Relaxed surfaces of CaSe5Pb4 (I4/mmm)

Miller indices refer to the conventional cell with roughly a = 4.3 Å, c = 30.5 Å. A slab's termination, or an adsorbate's site, needn't be the most stable one. Unless it was free, the lattice is the bulk crystal's, which may come from another functional.

A (001) slab (1 Ca, 4 Pb and 5 Se atoms), relaxed in r2SCAN+rVV10 with the first 2 atoms held:
10
Lattice="4.316 0 0 0 4.316 0 0 0 27.2124" pbc="T T F"
Pb 0 0 13.66
Se 2.158 2.158 13.719
Pb 0 0 7.63
Se 2.158 2.158 7.612
Se 0 0 10.512
Pb 2.158 2.158 10.52
Se 0 0 16.672
Ca 2.158 2.158 16.691
Se 2.158 2.158 19.549
Pb 0 0 19.58

A (110) slab (4 Ca, 16 Pb and 20 Se atoms), relaxed in r2SCAN+rVV10:
40
Lattice="6.1037 0 0 -3.0519 15.2703 0 0 0 24.1756" pbc="T T F"
Se 0 2.916 7.522
Se 3.052 6.119 7.53
Se 0 9.151 7.53
Se 3.052 12.354 7.522
Se 3.052 0 7.635
Pb 3.052 2.962 7.604
Pb 0 6.126 7.577
Pb 3.052 9.144 7.577
Pb 0 12.308 7.604
Ca 0 0 7.751
Pb 0 3.022 10.43
Se 0 6.11 10.448
Pb 3.052 6.097 10.424
Pb 0 9.173 10.424
Se 3.052 9.16 10.448
Pb 3.052 12.248 10.43
Se 3.052 2.974 10.474
Se 0 12.296 10.474
Se 0 0 10.637
Ca 3.052 0 10.561
Se 3.052 0 13.538
Ca 0 0 13.614
Se 0 2.974 13.701
Pb 3.052 3.022 13.745
Se 3.052 6.11 13.727
Se 0 9.16 13.727
Pb 0 12.248 13.745
Se 3.052 12.296 13.701
Pb 0 6.097 13.751
Pb 3.052 9.173 13.751
Ca 3.052 0 16.424
Se 0 0 16.541
Pb 0 2.962 16.572
Se 0 6.119 16.646
Pb 3.052 6.126 16.599
Pb 0 9.144 16.599
Se 3.052 9.151 16.646
Pb 3.052 12.308 16.572
Se 3.052 2.916 16.654
Se 0 12.354 16.654

A (001) slab (1 Ca, 4 Pb and 5 Se atoms), relaxed in r2SCAN+rVV10:
10
Lattice="4.316 0 0 0 4.316 0 0 0 27.2646" pbc="T T F"
Se 0 0 7.595
Pb 2.158 2.158 7.696
Pb 0 0 10.541
Se 2.158 2.158 10.618
Se 0 0 13.632
Ca 2.158 2.158 13.632
Se 2.158 2.158 16.647
Pb 0 0 16.723
Pb 2.158 2.158 19.568
Se 0 0 19.669

A (112) slab (4 Ca, 16 Pb and 20 Se atoms), relaxed in r2SCAN+rVV10 with the first 16 atoms held:
40
Lattice="6.1037 0 0 0 15.5722 0 0 0 26.3875" pbc="T T F"
Pb 0 8.395 11.105
Se 3.052 8.372 11.1
Pb 3.052 11.413 11.708
Se 0 11.471 11.72
Ca 0 14.376 12.3
Se 3.052 14.376 12.3
Se 0 1.709 12.881
Pb 3.052 1.766 12.892
Pb 0 4.785 13.495
Se 3.052 4.807 13.5
Se 0 7.774 14.093
Pb 3.052 7.797 14.097
Pb 0 10.815 14.701
Se 3.052 10.873 14.712
Se 0 13.778 15.293
Ca 3.052 13.778 15.293
Se 3.052 6.075 7.505
Pb 0 6.182 7.615
Pb 3.052 8.906 8.234
Se 0 8.958 8.155
Se 3.052 12.104 8.814
Pb 0 12.056 8.89
Se 0 14.94 9.421
Ca 3.052 14.917 9.499
Se 3.052 2.246 9.945
Pb 0 2.23 10.063
Pb 3.052 5.288 10.239
Se 0 5.423 10.381
Se 3.052 1.1 15.996
Pb 0 1.172 16.182
Pb 3.052 4.292 16.328
Se 0 4.248 16.39
Pb 0 7.225 16.955
Se 3.052 7.226 17.026
Pb 3.052 10.194 17.524
Se 0 10.269 17.634
Ca 0 13.179 18.086
Se 3.052 13.18 18.174
Pb 3.052 0.344 18.773
Se 0 0.359 18.91

A (114) slab (4 Ca, 16 Pb and 20 Se atoms), relaxed in r2SCAN+rVV10:
40
Lattice="6.1037 0 0 3.0519 16.4449 0 0 0 25.7643" pbc="T T F"
Se 3.056 11.545 7.564
Pb 6.103 11.517 7.7
Se 6.105 4.493 8.111
Pb 3.052 4.578 8.217
Se 6.106 14.127 8.744
Ca 3.054 14.094 8.861
Se 3.051 7.255 9.138
Pb 6.102 7.185 9.177
Se 6.104 0.455 9.751
Pb 3.053 0.471 9.855
Pb 3.052 10.317 10.114
Se 6.104 10.327 10.289
Pb 6.105 3.36 10.734
Se 3.054 3.407 10.849
Se 3.052 12.994 11.522
Ca 6.103 13.029 11.48
Pb 3.05 6.292 11.923
Se 6.099 6.285 11.904
Pb 3.053 15.896 12.536
Se 6.101 15.863 12.497
Pb 6.103 9.065 13.228
Se 3.054 9.098 13.267
Pb 3.053 2.224 13.841
Se 6.108 2.231 13.861
Se 6.104 11.967 14.243
Ca 3.052 11.932 14.284
Se 3.05 5.108 14.915
Pb 6.102 5.156 15.031
Se 3.052 14.634 15.475
Pb 6.104 14.644 15.65
Pb 3.051 8.045 15.909
Se 6.104 8.061 16.014
Se 3.053 1.261 16.626
Pb 6.105 1.331 16.587
Ca 6.102 10.866 16.903
Se 3.05 10.834 17.02
Pb 3.052 3.938 17.547
Se 6.103 4.023 17.653
Pb 3.053 13.444 18.064
Se 6.099 13.416 18.2
